Relaxed structures from a DFT study of the aqueous cleavage of the Si-C bond of SiF3-CH3 (a cluster model of a low-k organosilicate) by F⁻; no further explicit waters

They can include metastable forms and fragments. Learned potentials proposed many of the starting structures.

The reactants' complex (1 C, 4 F, 3 H and 1 Si atoms, charge -1, singlet), relaxed in B3LYP-D4 in a continuum of water:
9
pbc="F F F"
F 1.105 0.969 1.963
Si 0.11 0.111 1.046
F 0.244 -1.39 1.587
F -1.357 0.579 1.487
C 0.41 0.263 -0.731
F -1.913 -1.403 -2.064
H 0.356 1.32 -1.036
H 1.409 -0.129 -0.979
H -0.365 -0.319 -1.272

An intermediate (1 C, 4 F, 3 H and 1 Si atoms, charge -1, singlet), relaxed in B3LYP-D4 in a continuum of water:
9
pbc="F F F"
F 0.012 0.214 -1.895
Si 0.434 0.547 -0.259
F 0.962 1.053 1.298
F -0.173 2.072 -0.478
C -0.628 -0.837 0.403
F 2.017 0.297 -0.665
H -1.676 -0.491 0.432
H -0.599 -1.717 -0.257
H -0.348 -1.138 1.422

A reactant or product on its own (1 C, 3 F, 3 H and 1 Si atoms, singlet), relaxed in B3LYP-D4 in a continuum of water:
8
pbc="F F F"
C -0.373 -0.771 -0.523
Si 0.302 0.623 0.422
F 0.434 0.323 1.987
F 1.766 1.061 -0.048
F -0.587 1.948 0.321
H 0.281 -1.651 -0.417
H -0.444 -0.506 -1.59
H -1.378 -1.027 -0.152

A reactant or product on its own (1 C and 4 H atoms, singlet), relaxed in B3LYP-D4 in a continuum of water:
5
pbc="F F F"
C 0 0 0
H 0.851 0.055 -0.694
H -0.842 -0.508 -0.492
H -0.303 1.017 0.289
H 0.294 -0.564 0.897
